Relaxed surfaces of Ni14TiNb2Ta2Te (P-4m2)

Miller indices refer to the conventional cell with roughly a = 3.6 Å, c = 40.3 Å. A slab's termination, or an adsorbate's site, needn't be the most stable one. Unless it was free, the lattice is the bulk crystal's, which may come from another functional.

A (001) slab (4 Nb, 28 Ni, 4 Ta, 2 Te and 2 Ti atoms), relaxed in r2SCAN:
40
Lattice="3.6213 0 0 0 3.6213 0 0 0 51.8116" pbc="T T F"
Te 1.811 0 7.444
Ni 1.811 1.811 9.358
Nb 0 0 9.516
Ni 1.811 0 11.33
Ni 0 1.811 11.277
Ni 0 0 13.147
Ta 1.811 1.811 13.159
Ni 1.811 0 14.992
Ni 0 1.811 14.989
Ta 0 0 16.841
Ni 1.811 1.811 16.834
Ni 1.811 0 18.671
Ni 0 1.811 18.671
Ni 0 0 20.535
Nb 1.811 1.811 20.528
Ni 1.811 0 22.353
Ni 0 1.811 22.353
Ti 0 0 24.105
Ni 1.811 1.811 24.186
Ni 1.811 0 25.906
Ni 0 1.811 25.906
Ni 1.811 1.811 27.626
Ti 0 0 27.706
Ni 1.811 0 29.459
Ni 0 1.811 29.459
Ni 0 0 31.276
Nb 1.811 1.811 31.283
Ni 1.811 0 33.14
Ni 0 1.811 33.14
Ta 0 0 34.97
Ni 1.811 1.811 34.978
Ni 1.811 0 36.823
Ni 0 1.811 36.82
Ni 0 0 38.665
Ta 1.811 1.811 38.653
Ni 1.811 0 40.535
Ni 0 1.811 40.481
Nb 0 0 42.296
Ni 1.811 1.811 42.454
Te 0 1.811 44.367

A (001) slab (4 Nb, 28 Ni, 4 Ta, 2 Te and 2 Ti atoms), relaxed in RPBE:
40
Lattice="3.6213 0 0 0 3.6213 0 0 0 52.5149" pbc="T T F"
Te 1.811 0 7.129
Ni 1.811 1.811 9.076
Nb 0 0 9.246
Ni 1.811 0 11.131
Ni 0 1.811 11.072
Ni 0 0 13.016
Ta 1.811 1.811 13.026
Ni 1.811 0 14.925
Ni 0 1.811 14.922
Ta 0 0 16.844
Ni 1.811 1.811 16.832
Ni 1.811 0 18.741
Ni 0 1.811 18.741
Ni 0 0 20.674
Nb 1.811 1.811 20.663
Ni 1.811 0 22.553
Ni 0 1.811 22.553
Ti 0 0 24.383
Ni 1.811 1.811 24.464
Ni 1.811 0 26.257
Ni 0 1.811 26.257
Ti 0 0 28.132
Ni 1.811 1.811 28.051
Ni 1.811 0 29.962
Ni 0 1.811 29.962
Ni 0 0 31.841
Nb 1.811 1.811 31.852
Ni 1.811 0 33.774
Ni 0 1.811 33.774
Ta 0 0 35.671
Ni 1.811 1.811 35.683
Ni 1.811 0 37.593
Ni 0 1.811 37.59
Ni 0 0 39.499
Ta 1.811 1.811 39.489
Ni 1.811 0 41.443
Ni 0 1.811 41.384
Nb 0 0 43.269
Ni 1.811 1.811 43.439
Te 0 1.811 45.386

A (001) slab with S added as an adsorbate (8 Nb, 56 Ni, 1 S, 8 Ta, 4 Te and 4 Ti atoms), relaxed in RPBE with the first 74 atoms held:
81
Lattice="3.6213 3.6213 0 -3.6213 3.6213 0 0 0 52.5149" pbc="T T F"
Te -1.811 3.621 5.879
Te 1.811 3.621 5.879
Ni -1.811 1.811 7.826
Ni 1.811 1.811 7.826
Nb 0 0 7.996
Nb 0 3.621 7.996
Ni 0 1.811 9.822
Ni 0 5.432 9.822
Ni -1.811 3.621 9.881
Ni 1.811 3.621 9.881
Ni 0 0 11.766
Ta -1.811 1.811 11.776
Ta 1.811 1.811 11.776
Ni 0 3.621 11.766
Ni 0 1.811 13.672
Ni -1.811 3.621 13.675
Ni 1.811 3.621 13.675
Ni 0 5.432 13.672
Ta 0 0 15.594
Ni -1.811 1.811 15.582
Ni 1.811 1.811 15.582
Ta 0 3.621 15.594
Ni 0 1.811 17.491
Ni -1.811 3.621 17.491
Ni 1.811 3.621 17.491
Ni 0 5.432 17.491
Ni 0 0 19.424
Nb -1.811 1.811 19.413
Nb 1.811 1.811 19.413
Ni 0 3.621 19.424
Ni 0 1.811 21.303
Ni -1.811 3.621 21.303
Ni 1.811 3.621 21.303
Ni 0 5.432 21.303
Ti 0 0 23.133
Ti 0 3.621 23.133
Ni -1.811 1.811 23.214
Ni 1.811 1.811 23.214
Ni 0 1.811 25.007
Ni -1.811 3.621 25.007
Ni 1.811 3.621 25.007
Ni 0 5.432 25.007
Ni -1.811 1.811 26.801
Ni 1.811 1.811 26.801
Ti 0 0 26.882
Ti 0 3.621 26.882
Ni 0 1.811 28.712
Ni -1.811 3.621 28.712
Ni 1.811 3.621 28.712
Ni 0 5.432 28.712
Ni 0 0 30.591
Nb -1.811 1.811 30.602
Nb 1.811 1.811 30.602
Ni 0 3.621 30.591
Ni 0 1.811 32.524
Ni -1.811 3.621 32.524
Ni 1.811 3.621 32.524
Ni 0 5.432 32.524
Ta 0 0 34.421
Ni -1.811 1.811 34.433
Ni 1.811 1.811 34.433
Ta 0 3.621 34.421
Ni 0 1.811 36.34
Ni -1.811 3.621 36.343
Ni 1.811 3.621 36.343
Ni 0 5.432 36.34
Ni 0 0 38.249
Ta -1.811 1.811 38.239
Ta 1.811 1.811 38.239
Ni 0 3.621 38.249
Ni 0 1.811 40.134
Ni 0 5.432 40.134
Ni -1.811 3.621 40.193
Ni 1.811 3.621 40.193
Ni -1.698 1.811 41.917
Ni 1.727 1.811 41.992
Nb 0.023 3.75 42.151
Nb 0.023 7.114 42.151
Te 0.232 1.81 44.184
Te 0.464 5.432 44.41
S -1.557 5.432 45.916

A (001) slab with S added as an adsorbate (8 Nb, 56 Ni, 1 S, 8 Ta, 4 Te and 4 Ti atoms), relaxed in RPBE with the first 74 atoms held:
81
Lattice="3.6213 3.6213 0 -3.6213 3.6213 0 0 0 52.5149" pbc="T T F"
Te -1.811 3.621 5.879
Te 1.811 3.621 5.879
Ni -1.811 1.811 7.826
Ni 1.811 1.811 7.826
Nb 0 0 7.996
Nb 0 3.621 7.996
Ni 0 1.811 9.822
Ni 0 5.432 9.822
Ni -1.811 3.621 9.881
Ni 1.811 3.621 9.881
Ni 0 0 11.766
Ta -1.811 1.811 11.776
Ta 1.811 1.811 11.776
Ni 0 3.621 11.766
Ni 0 1.811 13.672
Ni -1.811 3.621 13.675
Ni 1.811 3.621 13.675
Ni 0 5.432 13.672
Ta 0 0 15.594
Ni -1.811 1.811 15.582
Ni 1.811 1.811 15.582
Ta 0 3.621 15.594
Ni 0 1.811 17.491
Ni -1.811 3.621 17.491
Ni 1.811 3.621 17.491
Ni 0 5.432 17.491
Ni 0 0 19.424
Nb -1.811 1.811 19.413
Nb 1.811 1.811 19.413
Ni 0 3.621 19.424
Ni 0 1.811 21.303
Ni -1.811 3.621 21.303
Ni 1.811 3.621 21.303
Ni 0 5.432 21.303
Ti 0 0 23.133
Ti 0 3.621 23.133
Ni -1.811 1.811 23.214
Ni 1.811 1.811 23.214
Ni 0 1.811 25.007
Ni -1.811 3.621 25.007
Ni 1.811 3.621 25.007
Ni 0 5.432 25.007
Ni -1.811 1.811 26.801
Ni 1.811 1.811 26.801
Ti 0 0 26.882
Ti 0 3.621 26.882
Ni 0 1.811 28.712
Ni -1.811 3.621 28.712
Ni 1.811 3.621 28.712
Ni 0 5.432 28.712
Ni 0 0 30.591
Nb -1.811 1.811 30.602
Nb 1.811 1.811 30.602
Ni 0 3.621 30.591
Ni 0 1.811 32.524
Ni -1.811 3.621 32.524
Ni 1.811 3.621 32.524
Ni 0 5.432 32.524
Ta 0 0 34.421
Ni -1.811 1.811 34.433
Ni 1.811 1.811 34.433
Ta 0 3.621 34.421
Ni 0 1.811 36.34
Ni -1.811 3.621 36.343
Ni 1.811 3.621 36.343
Ni 0 5.432 36.34
Ni 0 0 38.249
Ta -1.811 1.811 38.239
Ta 1.811 1.811 38.239
Ni 0 3.621 38.249
Ni 0 1.811 40.134
Ni 0 5.432 40.134
Ni -1.811 3.621 40.193
Ni 1.811 3.621 40.193
Nb 0 0.047 42.048
Nb 0 3.574 42.048
Ni -1.775 5.432 42.093
Ni 1.775 5.432 42.093
Te 0 5.432 44.126
Te 0 1.811 44.192
S 0 1.811 46.481

A (001) slab (8 Nb, 56 Ni, 8 Ta, 4 Te and 4 Ti atoms), relaxed in RPBE with the first 74 atoms held:
80
Lattice="3.6213 3.6213 0 -3.6213 3.6213 0 0 0 52.5149" pbc="T T F"
Te -1.811 3.621 5.879
Te 1.811 3.621 5.879
Ni -1.811 1.811 7.826
Ni 1.811 1.811 7.826
Nb 0 0 7.996
Nb 0 3.621 7.996
Ni 0 1.811 9.822
Ni 0 5.432 9.822
Ni -1.811 3.621 9.881
Ni 1.811 3.621 9.881
Ni 0 0 11.766
Ta -1.811 1.811 11.776
Ta 1.811 1.811 11.776
Ni 0 3.621 11.766
Ni 0 1.811 13.672
Ni -1.811 3.621 13.675
Ni 1.811 3.621 13.675
Ni 0 5.432 13.672
Ta 0 0 15.594
Ni -1.811 1.811 15.582
Ni 1.811 1.811 15.582
Ta 0 3.621 15.594
Ni 0 1.811 17.491
Ni -1.811 3.621 17.491
Ni 1.811 3.621 17.491
Ni 0 5.432 17.491
Ni 0 0 19.424
Nb -1.811 1.811 19.413
Nb 1.811 1.811 19.413
Ni 0 3.621 19.424
Ni 0 1.811 21.303
Ni -1.811 3.621 21.303
Ni 1.811 3.621 21.303
Ni 0 5.432 21.303
Ti 0 0 23.133
Ti 0 3.621 23.133
Ni -1.811 1.811 23.214
Ni 1.811 1.811 23.214
Ni 0 1.811 25.007
Ni -1.811 3.621 25.007
Ni 1.811 3.621 25.007
Ni 0 5.432 25.007
Ni -1.811 1.811 26.801
Ni 1.811 1.811 26.801
Ti 0 0 26.882
Ti 0 3.621 26.882
Ni 0 1.811 28.712
Ni -1.811 3.621 28.712
Ni 1.811 3.621 28.712
Ni 0 5.432 28.712
Ni 0 0 30.591
Nb -1.811 1.811 30.602
Nb 1.811 1.811 30.602
Ni 0 3.621 30.591
Ni 0 1.811 32.524
Ni -1.811 3.621 32.524
Ni 1.811 3.621 32.524
Ni 0 5.432 32.524
Ta 0 0 34.421
Ni -1.811 1.811 34.433
Ni 1.811 1.811 34.433
Ta 0 3.621 34.421
Ni 0 1.811 36.34
Ni -1.811 3.621 36.343
Ni 1.811 3.621 36.343
Ni 0 5.432 36.34
Ni 0 0 38.249
Ta -1.811 1.811 38.239
Ta 1.811 1.811 38.239
Ni 0 3.621 38.249
Ni 0 1.811 40.134
Ni 0 5.432 40.134
Ni -1.811 3.621 40.193
Ni 1.811 3.621 40.193
Ni -1.757 1.811 41.877
Ni -1.755 5.432 41.877
Nb -3.596 3.624 42.191
Nb 0.026 3.619 42.191
Te 1.001 1.81 44.218
Te 0.994 5.432 44.216

A (001) slab with H added as an adsorbate (1 H, 8 Nb, 56 Ni, 8 Ta, 4 Te and 4 Ti atoms), relaxed in RPBE with the first 74 atoms held:
81
Lattice="3.6213 3.6213 0 -3.6213 3.6213 0 0 0 52.5149" pbc="T T F"
Te -1.811 3.621 5.879
Te 1.811 3.621 5.879
Ni -1.811 1.811 7.826
Ni 1.811 1.811 7.826
Nb 0 0 7.996
Nb 0 3.621 7.996
Ni 0 1.811 9.822
Ni 0 5.432 9.822
Ni -1.811 3.621 9.881
Ni 1.811 3.621 9.881
Ni 0 0 11.766
Ta -1.811 1.811 11.776
Ta 1.811 1.811 11.776
Ni 0 3.621 11.766
Ni 0 1.811 13.672
Ni -1.811 3.621 13.675
Ni 1.811 3.621 13.675
Ni 0 5.432 13.672
Ta 0 0 15.594
Ni -1.811 1.811 15.582
Ni 1.811 1.811 15.582
Ta 0 3.621 15.594
Ni 0 1.811 17.491
Ni -1.811 3.621 17.491
Ni 1.811 3.621 17.491
Ni 0 5.432 17.491
Ni 0 0 19.424
Nb -1.811 1.811 19.413
Nb 1.811 1.811 19.413
Ni 0 3.621 19.424
Ni 0 1.811 21.303
Ni -1.811 3.621 21.303
Ni 1.811 3.621 21.303
Ni 0 5.432 21.303
Ti 0 0 23.133
Ti 0 3.621 23.133
Ni -1.811 1.811 23.214
Ni 1.811 1.811 23.214
Ni 0 1.811 25.007
Ni -1.811 3.621 25.007
Ni 1.811 3.621 25.007
Ni 0 5.432 25.007
Ni -1.811 1.811 26.801
Ni 1.811 1.811 26.801
Ti 0 0 26.882
Ti 0 3.621 26.882
Ni 0 1.811 28.712
Ni -1.811 3.621 28.712
Ni 1.811 3.621 28.712
Ni 0 5.432 28.712
Ni 0 0 30.591
Nb -1.811 1.811 30.602
Nb 1.811 1.811 30.602
Ni 0 3.621 30.591
Ni 0 1.811 32.524
Ni -1.811 3.621 32.524
Ni 1.811 3.621 32.524
Ni 0 5.432 32.524
Ta 0 0 34.421
Ni -1.811 1.811 34.433
Ni 1.811 1.811 34.433
Ta 0 3.621 34.421
Ni 0 1.811 36.34
Ni -1.811 3.621 36.343
Ni 1.811 3.621 36.343
Ni 0 5.432 36.34
Ni 0 0 38.249
Ta -1.811 1.811 38.239
Ta 1.811 1.811 38.239
Ni 0 3.621 38.249
Ni 0 1.811 40.134
Ni 0 5.432 40.134
Ni -1.811 3.621 40.193
Ni 1.811 3.621 40.193
Nb 0.106 3.621 42.038
Nb 3.515 3.621 42.039
Ni -1.811 1.875 42.3
Ni -1.811 5.368 42.299
H -1.81 3.621 42.553
Te 0 1.811 44.183
Te 0 5.432 44.183

A (001) slab with H added as an adsorbate (1 H, 8 Nb, 56 Ni, 8 Ta, 4 Te and 4 Ti atoms), relaxed in RPBE with the first 74 atoms held:
81
Lattice="3.6213 3.6213 0 -3.6213 3.6213 0 0 0 52.5149" pbc="T T F"
Te -1.811 3.621 5.879
Te 1.811 3.621 5.879
Ni -1.811 1.811 7.826
Ni 1.811 1.811 7.826
Nb 0 0 7.996
Nb 0 3.621 7.996
Ni 0 1.811 9.822
Ni 0 5.432 9.822
Ni -1.811 3.621 9.881
Ni 1.811 3.621 9.881
Ni 0 0 11.766
Ta -1.811 1.811 11.776
Ta 1.811 1.811 11.776
Ni 0 3.621 11.766
Ni 0 1.811 13.672
Ni -1.811 3.621 13.675
Ni 1.811 3.621 13.675
Ni 0 5.432 13.672
Ta 0 0 15.594
Ni -1.811 1.811 15.582
Ni 1.811 1.811 15.582
Ta 0 3.621 15.594
Ni 0 1.811 17.491
Ni -1.811 3.621 17.491
Ni 1.811 3.621 17.491
Ni 0 5.432 17.491
Ni 0 0 19.424
Nb -1.811 1.811 19.413
Nb 1.811 1.811 19.413
Ni 0 3.621 19.424
Ni 0 1.811 21.303
Ni -1.811 3.621 21.303
Ni 1.811 3.621 21.303
Ni 0 5.432 21.303
Ti 0 0 23.133
Ti 0 3.621 23.133
Ni -1.811 1.811 23.214
Ni 1.811 1.811 23.214
Ni 0 1.811 25.007
Ni -1.811 3.621 25.007
Ni 1.811 3.621 25.007
Ni 0 5.432 25.007
Ni -1.811 1.811 26.801
Ni 1.811 1.811 26.801
Ti 0 0 26.882
Ti 0 3.621 26.882
Ni 0 1.811 28.712
Ni -1.811 3.621 28.712
Ni 1.811 3.621 28.712
Ni 0 5.432 28.712
Ni 0 0 30.591
Nb -1.811 1.811 30.602
Nb 1.811 1.811 30.602
Ni 0 3.621 30.591
Ni 0 1.811 32.524
Ni -1.811 3.621 32.524
Ni 1.811 3.621 32.524
Ni 0 5.432 32.524
Ta 0 0 34.421
Ni -1.811 1.811 34.433
Ni 1.811 1.811 34.433
Ta 0 3.621 34.421
Ni 0 1.811 36.34
Ni -1.811 3.621 36.343
Ni 1.811 3.621 36.343
Ni 0 5.432 36.34
Ni 0 0 38.249
Ta -1.811 1.811 38.239
Ta 1.811 1.811 38.239
Ni 0 3.621 38.249
Ni 0 1.811 40.134
Ni 0 5.432 40.134
Ni -1.811 3.621 40.193
Ni 1.811 3.621 40.193
H -0.08 5.432 41.784
Ni -1.754 1.811 41.898
Ni -1.767 5.432 41.886
Nb 0.042 0.083 42.285
Nb 0.042 3.539 42.285
Te 1.141 1.811 44.283
Te 1.124 5.432 44.277

A (001) slab (8 Nb, 56 Ni, 8 Ta, 4 Te and 4 Ti atoms), relaxed in RPBE with the first 74 atoms held:
80
Lattice="3.6213 3.6213 0 -3.6213 3.6213 0 0 0 52.5149" pbc="T T F"
Te -1.811 3.621 5.879
Te 1.811 3.621 5.879
Ni -1.811 1.811 7.826
Ni 1.811 1.811 7.826
Nb 0 0 7.996
Nb 0 3.621 7.996
Ni 0 1.811 9.822
Ni 0 5.432 9.822
Ni -1.811 3.621 9.881
Ni 1.811 3.621 9.881
Ni 0 0 11.766
Ta -1.811 1.811 11.776
Ta 1.811 1.811 11.776
Ni 0 3.621 11.766
Ni 0 1.811 13.672
Ni -1.811 3.621 13.675
Ni 1.811 3.621 13.675
Ni 0 5.432 13.672
Ta 0 0 15.594
Ni -1.811 1.811 15.582
Ni 1.811 1.811 15.582
Ta 0 3.621 15.594
Ni 0 1.811 17.491
Ni -1.811 3.621 17.491
Ni 1.811 3.621 17.491
Ni 0 5.432 17.491
Ni 0 0 19.424
Nb -1.811 1.811 19.413
Nb 1.811 1.811 19.413
Ni 0 3.621 19.424
Ni 0 1.811 21.303
Ni -1.811 3.621 21.303
Ni 1.811 3.621 21.303
Ni 0 5.432 21.303
Ti 0 0 23.133
Ti 0 3.621 23.133
Ni -1.811 1.811 23.214
Ni 1.811 1.811 23.214
Ni 0 1.811 25.007
Ni -1.811 3.621 25.007
Ni 1.811 3.621 25.007
Ni 0 5.432 25.007
Ni -1.811 1.811 26.801
Ni 1.811 1.811 26.801
Ti 0 0 26.882
Ti 0 3.621 26.882
Ni 0 1.811 28.712
Ni -1.811 3.621 28.712
Ni 1.811 3.621 28.712
Ni 0 5.432 28.712
Ni 0 0 30.591
Nb -1.811 1.811 30.602
Nb 1.811 1.811 30.602
Ni 0 3.621 30.591
Ni 0 1.811 32.524
Ni -1.811 3.621 32.524
Ni 1.811 3.621 32.524
Ni 0 5.432 32.524
Ta 0 0 34.421
Ni -1.811 1.811 34.433
Ni 1.811 1.811 34.433
Ta 0 3.621 34.421
Ni 0 1.811 36.34
Ni -1.811 3.621 36.343
Ni 1.811 3.621 36.343
Ni 0 5.432 36.34
Ni 0 0 38.249
Ta -1.811 1.811 38.239
Ta 1.811 1.811 38.239
Ni 0 3.621 38.249
Ni 0 1.811 40.134
Ni 0 5.432 40.134
Ni -1.811 3.621 40.193
Ni 1.811 3.621 40.193
Nb 0 0 42.014
Nb 0 3.621 42.014
Ni -1.811 1.811 42.186
Ni 1.811 1.81 42.186
Te 0 1.811 44.133
Te 0 5.432 44.133
